Relaxed structures from a DFT study of MoO2Cl2 adsorbed on Si-terminated tetragonal MoSi2(112) precovered with 4.8 Cl per nm²

They can include metastable forms and reference structures, such as a clean host or a free molecule. Learned potentials proposed many of the starting structures, and made any amorphous part.

A slab (Cl8Mo25O2Si60), relaxed in rev-vdW-DF2 with the first 48 atoms held:
95
Lattice="12.8556 0 0 -3.222 9.6417 0 0 0 27.5" pbc="T T F"
Si 3.178 3.18 6
Si 9.606 3.18 6
Si -0.039 6.394 6
Si 6.389 6.394 6
Si 3.172 9.608 6
Si 9.6 9.608 6
Si 5.609 2.397 6.673
Si 12.036 2.397 6.673
Si 2.392 5.611 6.673
Si 8.82 5.611 6.673
Si -0.825 8.825 6.673
Si 5.603 8.825 6.673
Mo 1.581 1.583 7.321
Mo 8.009 1.583 7.321
Mo 4.793 4.797 7.321
Mo 11.22 4.797 7.321
Mo 1.576 8.011 7.321
Mo 8.004 8.011 7.321
Si 3.982 0.769 7.968
Si 10.41 0.769 7.968
Si 0.765 3.983 7.968
Si 7.193 3.983 7.968
Si 3.977 7.197 7.968
Si 10.404 7.197 7.968
Si 3.196 3.199 8.641
Si 9.624 3.199 8.641
Si -0.02 6.413 8.641
Si 6.407 6.413 8.641
Si 3.191 9.627 8.641
Si 9.619 9.627 8.641
Mo 5.597 2.385 9.289
Mo 12.024 2.385 9.289
Mo 2.38 5.599 9.289
Mo 8.808 5.599 9.289
Mo -0.836 8.813 9.289
Mo 5.591 8.813 9.289
Si 1.57 1.571 9.937
Si 7.997 1.571 9.937
Si 4.781 4.785 9.937
Si 11.209 4.785 9.937
Si 1.564 7.999 9.937
Si 7.992 7.999 9.937
Si 4 0.787 10.609
Si 10.428 0.787 10.609
Si 0.784 4.001 10.609
Si 7.212 4.001 10.609
Si 3.995 7.215 10.609
Si 10.423 7.215 10.609
Mo 3.187 3.185 11.25
Mo 3.182 9.613 11.234
Mo 9.638 9.611 11.245
Mo 9.605 3.196 11.275
Mo -0.022 6.427 11.274
Mo 6.386 6.381 11.308
Si 12.048 2.41 11.843
Si 5.561 2.402 11.863
Si 2.394 5.628 11.85
Si -0.816 8.816 11.864
Si 5.557 8.832 11.91
Si 8.83 5.603 12.02
Si 8.147 1.532 12.622
Si 4.773 4.779 12.575
Si 1.604 8.071 12.604
Si 1.575 1.546 12.669
Si 11.217 4.851 12.707
Si 8.034 7.997 12.67
Mo 10.496 0.773 13.099
Mo 0.737 4.019 13.1
Mo 4.027 0.777 13.197
Mo 7.222 4.048 13.24
Mo 3.994 7.184 13.205
Mo -2.387 7.279 13.186
Si 9.824 3.077 13.81
Si 2.937 3.356 13.766
Si -0.005 6.432 13.847
Si 9.62 9.598 13.803
Si 6.285 1.663 14.048
Si 6.375 6.353 13.963
Si 2.349 5.649 14.433
Si -0.549 2.29 14.476
Si 6.003 8.686 14.476
Si -0.75 8.866 14.477
Si 2.825 9.009 14.575
O 3.838 2.515 14.852
O 6.287 3.099 14.98
Mo 4.821 4.464 15.074
Si 8.702 4.689 15.128
Cl 9.744 6.518 15.534
Cl 2.838 5.228 16.546
Cl -1.014 9.014 16.546
Cl 5.971 9.145 16.51
Cl -0.576 2.293 16.564
Cl 6.029 5.805 16.621
Cl 2.448 8.857 16.624
Cl 8.751 3.778 16.983

A slab (Cl8Mo25O2Si60), relaxed in rev-vdW-DF2 with the first 48 atoms held:
95
Lattice="12.8556 0 0 -3.222 9.6417 0 0 0 27.5" pbc="T T F"
Si 3.178 3.18 6
Si 9.606 3.18 6
Si -0.039 6.394 6
Si 6.389 6.394 6
Si 3.172 9.608 6
Si 9.6 9.608 6
Si 5.609 2.397 6.673
Si 12.036 2.397 6.673
Si 2.392 5.611 6.673
Si 8.82 5.611 6.673
Si -0.825 8.825 6.673
Si 5.603 8.825 6.673
Mo 1.581 1.583 7.321
Mo 8.009 1.583 7.321
Mo 4.793 4.797 7.321
Mo 11.22 4.797 7.321
Mo 1.576 8.011 7.321
Mo 8.004 8.011 7.321
Si 3.982 0.769 7.968
Si 10.41 0.769 7.968
Si 0.765 3.983 7.968
Si 7.193 3.983 7.968
Si 3.977 7.197 7.968
Si 10.404 7.197 7.968
Si 3.196 3.199 8.641
Si 9.624 3.199 8.641
Si -0.02 6.413 8.641
Si 6.407 6.413 8.641
Si 3.191 9.627 8.641
Si 9.619 9.627 8.641
Mo 5.597 2.385 9.289
Mo 12.024 2.385 9.289
Mo 2.38 5.599 9.289
Mo 8.808 5.599 9.289
Mo -0.836 8.813 9.289
Mo 5.591 8.813 9.289
Si 1.57 1.571 9.937
Si 7.997 1.571 9.937
Si 4.781 4.785 9.937
Si 11.209 4.785 9.937
Si 1.564 7.999 9.937
Si 7.992 7.999 9.937
Si 4 0.787 10.609
Si 10.428 0.787 10.609
Si 0.784 4.001 10.609
Si 7.212 4.001 10.609
Si 3.995 7.215 10.609
Si 10.423 7.215 10.609
Mo 9.594 3.189 11.221
Mo 3.196 9.623 11.246
Mo 3.188 3.207 11.31
Mo -0.021 6.407 11.309
Mo 6.399 6.4 11.256
Mo 9.617 9.594 11.266
Si 5.606 2.399 11.881
Si 8.763 5.651 11.867
Si -0.813 8.807 11.873
Si 5.633 8.828 11.872
Si 11.975 2.368 11.967
Si 2.396 5.584 11.992
Si 1.612 1.554 12.624
Si 8.03 1.589 12.616
Si -1.569 4.716 12.562
Si 1.633 8.076 12.593
Si 4.819 4.811 12.704
Si 8.006 7.981 12.778
Mo 4.018 0.78 13.12
Mo 0.774 3.925 13.133
Mo 4.045 7.269 13.117
Mo 10.427 0.784 13.191
Mo 7.208 3.979 13.162
Mo -2.356 7.248 13.25
Si -3.167 9.611 13.789
Si 3.205 9.586 13.839
Si -0.038 6.283 13.874
Si 6.395 6.304 13.885
Si 3.183 3.104 13.968
Si 9.431 4.923 14.044
Si 5.748 2.264 14.492
Si 9.217 2.635 14.496
Si 5.822 8.691 14.506
Si -0.77 9.008 14.504
Si 2.773 6.106 14.769
Si 11.883 1.755 15.007
O -0.105 3.173 14.979
O 1.089 6.391 15.195
Mo 1.619 4.139 15.6
Cl 9.72 6.423 15.617
Cl 5.545 2.274 16.568
Cl 8.849 2.622 16.556
Cl 5.706 8.561 16.591
Cl -0.772 8.713 16.567
Cl 2.125 2.373 16.945
Cl 3.19 5.581 16.912
Cl 11.809 1.13 16.964

A slab (Cl8Mo25O2Si60), relaxed in rev-vdW-DF2 with the first 48 atoms held:
95
Lattice="12.8556 0 0 -3.222 9.6417 0 0 0 27.5" pbc="T T F"
Si 3.178 3.18 6
Si 9.606 3.18 6
Si -0.039 6.394 6
Si 6.389 6.394 6
Si 3.172 9.608 6
Si 9.6 9.608 6
Si 5.609 2.397 6.673
Si 12.036 2.397 6.673
Si 2.392 5.611 6.673
Si 8.82 5.611 6.673
Si -0.825 8.825 6.673
Si 5.603 8.825 6.673
Mo 1.581 1.583 7.321
Mo 8.009 1.583 7.321
Mo 4.793 4.797 7.321
Mo 11.22 4.797 7.321
Mo 1.576 8.011 7.321
Mo 8.004 8.011 7.321
Si 3.982 0.769 7.968
Si 10.41 0.769 7.968
Si 0.765 3.983 7.968
Si 7.193 3.983 7.968
Si 3.977 7.197 7.968
Si 10.404 7.197 7.968
Si 3.196 3.199 8.641
Si 9.624 3.199 8.641
Si -0.02 6.413 8.641
Si 6.407 6.413 8.641
Si 3.191 9.627 8.641
Si 9.619 9.627 8.641
Mo 5.597 2.385 9.289
Mo 12.024 2.385 9.289
Mo 2.38 5.599 9.289
Mo 8.808 5.599 9.289
Mo -0.836 8.813 9.289
Mo 5.591 8.813 9.289
Si 1.57 1.571 9.937
Si 7.997 1.571 9.937
Si 4.781 4.785 9.937
Si 11.209 4.785 9.937
Si 1.564 7.999 9.937
Si 7.992 7.999 9.937
Si 4 0.787 10.609
Si 10.428 0.787 10.609
Si 0.784 4.001 10.609
Si 7.212 4.001 10.609
Si 3.995 7.215 10.609
Si 10.423 7.215 10.609
Mo 9.604 3.2 11.237
Mo 3.185 9.608 11.235
Mo 3.194 3.189 11.253
Mo -0.032 6.425 11.29
Mo 6.391 6.383 11.301
Mo 9.635 9.598 11.256
Si 5.565 2.397 11.855
Si 12.014 2.418 11.87
Si 2.403 5.626 11.855
Si 8.781 5.637 11.853
Si -0.818 8.816 11.869
Si 5.568 8.838 11.918
Si 8.163 1.563 12.585
Si 4.789 4.78 12.576
Si 1.622 8.065 12.616
Si 1.573 1.542 12.689
Si -1.578 4.773 12.676
Si 8.022 8.008 12.706
Mo 10.5 0.796 13.13
Mo 0.766 4.021 13.111
Mo 4.037 0.767 13.192
Mo 7.224 4.028 13.199
Mo -2.421 7.246 13.232
Mo 4.015 7.183 13.211
Si 2.971 3.334 13.767
Si 9.638 9.596 13.815
Si 0.016 6.41 13.871
Si 6.298 1.663 14.03
Si 6.41 6.342 13.954
Si 9.32 5.064 14.132
Si 9.542 2.744 14.414
Si 2.415 5.614 14.447
Si -0.506 2.297 14.495
Si 6.032 8.685 14.506
Si -0.628 8.759 14.482
Si 2.871 9.027 14.573
O 3.886 2.522 14.863
O 6.333 3.108 14.947
Mo 4.882 4.462 15.085
Cl 9.753 6.499 15.689
Cl 8.985 2.682 16.441
Cl -0.954 8.989 16.53
Cl -0.353 2.226 16.576
Cl 2.926 5.25 16.566
Cl 6.173 5.678 16.64
Cl 2.508 8.895 16.625
Cl 6.048 8.919 16.567

A slab (Cl8Mo25O2Si60), relaxed in rev-vdW-DF2 with the first 48 atoms held:
95
Lattice="12.8556 0 0 -3.222 9.6417 0 0 0 27.5" pbc="T T F"
Si 3.178 3.18 6
Si 9.606 3.18 6
Si -0.039 6.394 6
Si 6.389 6.394 6
Si 3.172 9.608 6
Si 9.6 9.608 6
Si 5.609 2.397 6.673
Si 12.036 2.397 6.673
Si 2.392 5.611 6.673
Si 8.82 5.611 6.673
Si -0.825 8.825 6.673
Si 5.603 8.825 6.673
Mo 1.581 1.583 7.321
Mo 8.009 1.583 7.321
Mo 4.793 4.797 7.321
Mo 11.22 4.797 7.321
Mo 1.576 8.011 7.321
Mo 8.004 8.011 7.321
Si 3.982 0.769 7.968
Si 10.41 0.769 7.968
Si 0.765 3.983 7.968
Si 7.193 3.983 7.968
Si 3.977 7.197 7.968
Si 10.404 7.197 7.968
Si 3.196 3.199 8.641
Si 9.624 3.199 8.641
Si -0.02 6.413 8.641
Si 6.407 6.413 8.641
Si 3.191 9.627 8.641
Si 9.619 9.627 8.641
Mo 5.597 2.385 9.289
Mo 12.024 2.385 9.289
Mo 2.38 5.599 9.289
Mo 8.808 5.599 9.289
Mo -0.836 8.813 9.289
Mo 5.591 8.813 9.289
Si 1.57 1.571 9.937
Si 7.997 1.571 9.937
Si 4.781 4.785 9.937
Si 11.209 4.785 9.937
Si 1.564 7.999 9.937
Si 7.992 7.999 9.937
Si 4 0.787 10.609
Si 10.428 0.787 10.609
Si 0.784 4.001 10.609
Si 7.212 4.001 10.609
Si 3.995 7.215 10.609
Si 10.423 7.215 10.609
Mo 3.185 3.201 11.229
Mo 9.611 3.159 11.226
Mo -0.023 6.407 11.243
Mo 6.383 6.41 11.275
Mo 3.193 9.607 11.262
Mo 9.609 9.624 11.265
Si 5.563 2.412 11.877
Si 12.016 2.431 11.904
Si 2.348 5.655 11.85
Si -0.819 8.814 11.881
Si 5.622 8.809 11.866
Si 8.845 5.601 11.998
Si 1.635 1.615 12.543
Si 4.88 4.777 12.649
Si 7.993 1.603 12.691
Si 1.556 7.984 12.749
Si 8.059 8.031 12.711
Si 11.216 4.759 12.802
Mo 4.006 0.813 13.149
Mo 0.825 3.992 13.145
Mo 7.215 3.983 13.158
Mo -2.361 7.252 13.176
Mo 4.014 7.258 13.219
Mo 10.43 0.838 13.253
Si 6.331 0.011 13.795
Si 9.605 3.296 13.847
Si 0.016 6.295 13.849
Si 6.417 6.569 13.814
Si -3.161 9.55 13.863
Si 2.968 5.001 14.086
Si 5.389 9.118 14.447
Si -0.291 2.202 14.513
Si 5.73 2.402 14.496
Si 2.852 2.67 14.467
Si -0.481 8.661 14.486
Si 7.872 5.215 15.153
Cl 9.778 6.253 15.443
Cl 3.313 6.474 15.667
Mo 10.397 0.999 15.759
O 11.956 2.113 16.06
O 5.635 9.439 16.054
Cl 2.331 2.505 16.497
Cl 5.713 2.17 16.566
Cl -0.466 8.532 16.569
Cl 8.502 8.935 16.582
Cl 9.13 2.689 16.723
Cl 7.121 5.39 17.066

A slab (Cl8Mo25O2Si60), relaxed in rev-vdW-DF2 with the first 48 atoms held:
95
Lattice="12.8556 0 0 -3.222 9.6417 0 0 0 27.5" pbc="T T F"
Si 3.178 3.18 6
Si 9.606 3.18 6
Si -0.039 6.394 6
Si 6.389 6.394 6
Si 3.172 9.608 6
Si 9.6 9.608 6
Si 5.609 2.397 6.673
Si 12.036 2.397 6.673
Si 2.392 5.611 6.673
Si 8.82 5.611 6.673
Si -0.825 8.825 6.673
Si 5.603 8.825 6.673
Mo 1.581 1.583 7.321
Mo 8.009 1.583 7.321
Mo 4.793 4.797 7.321
Mo 11.22 4.797 7.321
Mo 1.576 8.011 7.321
Mo 8.004 8.011 7.321
Si 3.982 0.769 7.968
Si 10.41 0.769 7.968
Si 0.765 3.983 7.968
Si 7.193 3.983 7.968
Si 3.977 7.197 7.968
Si 10.404 7.197 7.968
Si 3.196 3.199 8.641
Si 9.624 3.199 8.641
Si -0.02 6.413 8.641
Si 6.407 6.413 8.641
Si 3.191 9.627 8.641
Si 9.619 9.627 8.641
Mo 5.597 2.385 9.289
Mo 12.024 2.385 9.289
Mo 2.38 5.599 9.289
Mo 8.808 5.599 9.289
Mo -0.836 8.813 9.289
Mo 5.591 8.813 9.289
Si 1.57 1.571 9.937
Si 7.997 1.571 9.937
Si 4.781 4.785 9.937
Si 11.209 4.785 9.937
Si 1.564 7.999 9.937
Si 7.992 7.999 9.937
Si 4 0.787 10.609
Si 10.428 0.787 10.609
Si 0.784 4.001 10.609
Si 7.212 4.001 10.609
Si 3.995 7.215 10.609
Si 10.423 7.215 10.609
Mo 3.197 3.202 11.25
Mo 9.623 3.196 11.238
Mo -0.021 6.413 11.245
Mo 3.188 9.626 11.238
Mo 6.408 6.413 11.263
Mo 9.619 9.627 11.253
Si 5.615 2.407 11.861
Si 12.042 2.403 11.859
Si 2.401 5.618 11.862
Si 8.82 5.623 11.864
Si -0.82 8.832 11.86
Si 5.615 8.824 11.863
Si 1.576 1.579 12.77
Si 7.992 1.572 12.755
Si 4.793 4.8 12.784
Si 11.21 4.782 12.768
Si 1.564 7.999 12.761
Si 8 8.006 12.792
Mo 4.01 0.798 13.126
Mo 10.437 0.802 13.131
Mo 0.794 4.013 13.128
Mo 7.228 4.006 13.135
Mo 4.001 7.232 13.135
Mo 10.44 7.223 13.133
Si 9.597 3.143 13.823
Si 3.164 3.175 13.842
Si -0.052 6.378 13.836
Si 3.132 9.604 13.821
Si 6.382 6.388 13.883
Si 9.591 9.591 13.851
Si -0.76 2.445 14.466
Si 5.65 2.453 14.472
Si 8.989 5.548 14.463
Si 2.406 5.695 14.473
Si -0.746 8.853 14.467
Si 5.534 9.004 14.462
Cl -0.772 2.537 16.546
Cl 9.238 5.296 16.536
Cl -0.658 8.848 16.548
Cl 5.289 9.26 16.535
Cl 5.645 2.385 16.555
Cl 2.35 5.69 16.557
Cl 8.661 8.666 17.262
Cl 5.902 5.922 17.432
Mo 7.318 7.331 18.517
O 8.297 6.41 19.535
O 6.401 8.315 19.534

A slab (Cl6Mo24Si60), relaxed in rev-vdW-DF2 with the first 48 atoms held:
90
Lattice="12.8556 0 0 -3.222 9.6417 0 0 0 27.5" pbc="T T F"
Si 3.178 3.18 6
Si 9.606 3.18 6
Si -0.039 6.394 6
Si 6.389 6.394 6
Si 3.172 9.608 6
Si 9.6 9.608 6
Si 5.609 2.397 6.673
Si 12.036 2.397 6.673
Si 2.392 5.611 6.673
Si 8.82 5.611 6.673
Si -0.825 8.825 6.673
Si 5.603 8.825 6.673
Mo 1.581 1.583 7.321
Mo 8.009 1.583 7.321
Mo 4.793 4.797 7.321
Mo 11.22 4.797 7.321
Mo 1.576 8.011 7.321
Mo 8.004 8.011 7.321
Si 3.982 0.769 7.968
Si 10.41 0.769 7.968
Si 0.765 3.983 7.968
Si 7.193 3.983 7.968
Si 3.977 7.197 7.968
Si 10.404 7.197 7.968
Si 3.196 3.199 8.641
Si 9.624 3.199 8.641
Si -0.02 6.413 8.641
Si 6.407 6.413 8.641
Si 3.191 9.627 8.641
Si 9.619 9.627 8.641
Mo 5.597 2.385 9.289
Mo 12.024 2.385 9.289
Mo 2.38 5.599 9.289
Mo 8.808 5.599 9.289
Mo -0.836 8.813 9.289
Mo 5.591 8.813 9.289
Si 1.57 1.571 9.937
Si 7.997 1.571 9.937
Si 4.781 4.785 9.937
Si 11.209 4.785 9.937
Si 1.564 7.999 9.937
Si 7.992 7.999 9.937
Si 4 0.787 10.609
Si 10.428 0.787 10.609
Si 0.784 4.001 10.609
Si 7.212 4.001 10.609
Si 3.995 7.215 10.609
Si 10.423 7.215 10.609
Mo 3.198 3.199 11.248
Mo 9.617 3.193 11.229
Mo 6.399 6.409 11.25
Mo -0.037 6.409 11.266
Mo 3.2 9.62 11.259
Mo 9.621 9.607 11.255
Si 2.412 5.621 11.845
Si 5.616 2.393 11.864
Si 12.002 2.41 11.879
Si 8.766 5.652 11.857
Si -0.83 8.822 11.863
Si 5.614 8.829 11.871
Si 8.044 1.601 12.639
Si -1.53 4.745 12.644
Si 1.591 1.572 12.747
Si 4.812 4.779 12.728
Si 1.593 8.015 12.768
Si 7.991 7.99 12.767
Mo 4.009 0.79 13.114
Mo 0.831 4.009 13.147
Mo 10.453 0.793 13.152
Mo 7.217 3.984 13.152
Mo -2.399 7.25 13.221
Mo 4.019 7.231 13.161
Si 3.217 3.121 13.838
Si 0.015 6.37 13.847
Si 3.204 9.611 13.847
Si 9.634 9.575 13.811
Si 6.409 6.302 13.873
Si 9.407 4.947 14.049
Si 2.545 5.563 14.297
Si -0.506 2.236 14.459
Si 5.673 2.372 14.477
Si 9.316 2.633 14.484
Si 5.871 8.667 14.478
Si -0.56 8.763 14.46
Cl 9.749 6.43 15.624
Cl -0.386 2.304 16.541
Cl 8.931 2.54 16.532
Cl -0.655 8.811 16.547
Cl 5.444 2.402 16.557
Cl 5.879 8.588 16.568
